Relaxed structures from a DFT study of the aqueous cleavage of the In-O bond of In(OH)2(H2O)-OIn(OH)2(H2O) (a cluster model of In2O3) by HF2⁻ with NH4⁺; 3 further explicit waters, its parts already together

They can include metastable forms and fragments. Learned potentials proposed many of the starting structures.

The reactants' complex (2 F, 19 H, 2 In, 1 N and 10 O atoms, singlet), relaxed in B3LYP-D4 in a continuum of water:
34
pbc="F F F"
O 1.838 -3.123 -0.557
In 1.134 -1.184 -0.362
O 3.061 -0.439 0.507
O 0.267 -1.62 1.689
O 0.471 0.857 -0.23
In 0.632 1.953 1.575
O -0.526 0.635 2.719
O 2.616 1.568 2.051
O 0.091 3.919 1.487
F -2.032 0.653 -1.099
F -0.088 -1.524 -3.792
N -2.929 0.401 1.381
O 1.895 -0.785 -2.459
O -0.865 -1.666 -1.332
O -1.374 0.844 -3.723
H 1.592 -3.631 0.23
H 2.963 0.356 1.145
H 3.541 -1.132 0.987
H -0.475 -2.244 1.647
H -0.451 0.782 3.674
H 3.183 2.332 1.862
H -0.075 -0.794 2.166
H -0.87 3.98 1.374
H -2.639 0.517 0.37
H -3.623 1.111 1.633
H -0.456 0.903 -0.579
H -2.075 0.501 1.991
H -3.343 -0.526 1.518
H 1.146 -1.058 -3.099
H 2.049 0.161 -2.613
H -0.669 -1.724 -2.315
H -1.433 -0.851 -1.244
H -1.654 0.843 -2.78
H -0.901 -0.016 -3.824

The products' complex (2 F, 19 H, 2 In, 1 N and 10 O atoms, singlet), relaxed in B3LYP-D4 in a continuum of water:
34
pbc="F F F"
O 0.41 -3.243 0.926
In 0.56 -1.19 1.223
O 1.98 -0.466 -0.157
O 1.128 -0.598 3.137
O -1.339 -0.468 0.908
In -0.439 0.779 -2.471
O -1.33 1.699 -0.845
O 0.642 -1.105 -2.35
O 1.498 1.615 -1.616
F -0.064 1.706 -4.242
F -2.148 -0.222 -3.125
N 0.102 1.907 3.388
O -0.647 -3.247 -1.566
O 0.176 3.099 0.848
O -2.861 -1.721 -0.96
H 1.276 -3.666 1.025
H 2.883 -0.732 0.077
H 2.192 1.701 -2.29
H 2.092 -0.646 3.236
H -0.424 2.612 0.217
H 1.3 -1.016 -1.6
H 1.822 0.903 -0.971
H -0.877 1.818 3.682
H 0.101 -1.931 -2.115
H 0.138 2.362 2.441
H -0.226 -3.344 -0.668
H 0.597 2.49 4.07
H 0.547 0.941 3.338
H -1.527 -2.841 -1.368
H -1.302 0.361 0.377
H -2.332 -1.281 -0.239
H 1.053 3.017 0.442
H -2.707 -1.158 -1.751
H -2.271 1.867 -1.001

An intermediate (2 F, 19 H, 2 In, 1 N and 10 O atoms, singlet), relaxed in B3LYP-D4 in a continuum of water:
34
pbc="F F F"
O 1.315 -3.356 -0.764
In 1.14 -1.68 0.436
O 2.682 -0.314 0.096
O 0.695 -1.853 2.443
O -0.375 -0.623 -0.551
In -0.096 1.257 -1.633
O -1.736 2.074 -0.518
O 1.802 0.255 -2.41
O 1.36 1.958 -0.005
F 0.399 3.004 -2.651
F -1.154 0.516 -3.272
N -1.356 -0.051 2.872
O 1.334 -2.27 -3.224
O -2.943 -0.048 0.494
O -0.593 2.477 1.821
H 2.106 -3.87 -0.541
H 3.522 -0.548 0.517
H 1.953 1.185 0.216
H 0.445 -2.767 2.652
H -2.175 2.798 -0.987
H 2.361 0.055 -1.615
H 0.83 2.17 0.801
H -1.742 -0.092 3.819
H 1.593 -0.648 -2.785
H -2.099 -0.241 2.176
H 1.329 -2.735 -2.339
H -1.001 0.907 2.671
H -0.582 -0.762 2.761
H 0.441 -2.396 -3.58
H -1.252 -0.638 -0.116
H -0.724 3.358 2.202
H -3.694 -0.373 -0.024
H -1.135 2.445 0.973
H -2.647 0.808 0.063

An intermediate (2 F, 19 H, 2 In, 1 N and 10 O atoms, singlet), relaxed in B3LYP-D4 in a continuum of water:
34
pbc="F F F"
O 0.999 -3.781 0.273
In 0.841 -1.72 0.276
O 1.723 -1.578 2.316
O -1.181 -1.716 1.286
O 1.084 0.405 0.378
In -0.083 1.701 1.641
O -1.936 0.752 1.241
O 0.547 0.425 3.256
O -0.012 3.386 2.861
F -0.091 3.011 -0.059
F 1.501 0.087 -2.744
N -0.445 1.966 -2.491
O 2.7 -1.472 -1.089
O -0.277 -1.465 -1.68
O -2.386 0.193 -1.317
H 0.912 -4.108 -0.635
H 1.263 -0.748 2.784
H 1.533 -2.356 2.864
H -1.823 -2.265 0.809
H -2.646 1.028 1.839
H 1.061 0.924 3.908
H -1.573 -0.775 1.313
H -0.116 4.17 2.301
H 0.353 1.315 -2.696
H -0.261 2.471 -1.587
H 1.244 0.762 -0.509
H -1.3 1.401 -2.349
H -0.576 2.63 -3.259
H 2.947 -2.305 -1.523
H 2.384 -0.856 -1.821
H 0.33 -0.888 -2.229
H -1.103 -0.925 -1.55
H -2.321 0.45 -0.351
H -3.292 -0.12 -1.457

An intermediate (2 F, 19 H, 2 In, 1 N and 10 O atoms, singlet), relaxed in B3LYP-D4 in a continuum of water:
34
pbc="F F F"
O 1.554 -0.055 2.939
In 1.281 -1.089 1.191
O 1.033 -3.104 0.877
O 2.611 -0.396 -0.236
O -0.594 -0.244 0.43
In -0.349 1.241 -1.681
O -1.97 0.127 -2.419
O 0.96 -0.535 -2.288
O 1.238 2.071 -0.595
F -0.016 2.337 -3.428
F -1.687 2.624 -0.743
N 0.817 2.52 2.031
O 0.066 -3.08 -1.624
O -1.953 1.673 1.647
O -2.241 -1.855 -0.734
H 0.98 -0.408 3.638
H 0.406 -3.481 1.513
H -1.58 -2.486 -1.094
H 3.471 -0.841 -0.189
H -2.739 0.71 -2.504
H 1.72 -0.537 -1.634
H 1.933 1.39 -0.508
H 1.142 1.642 2.5
H 0.549 -1.426 -2.161
H -0.193 2.612 2.199
H 0.458 -3.202 -0.714
H 1.314 3.334 2.401
H 0.98 2.411 0.976
H 0.301 -3.868 -2.135
H -1.102 0.374 1.037
H -1.259 -0.941 0.088
H -2.87 1.491 1.901
H -2.272 -1.133 -1.437
H -1.991 2.121 0.756
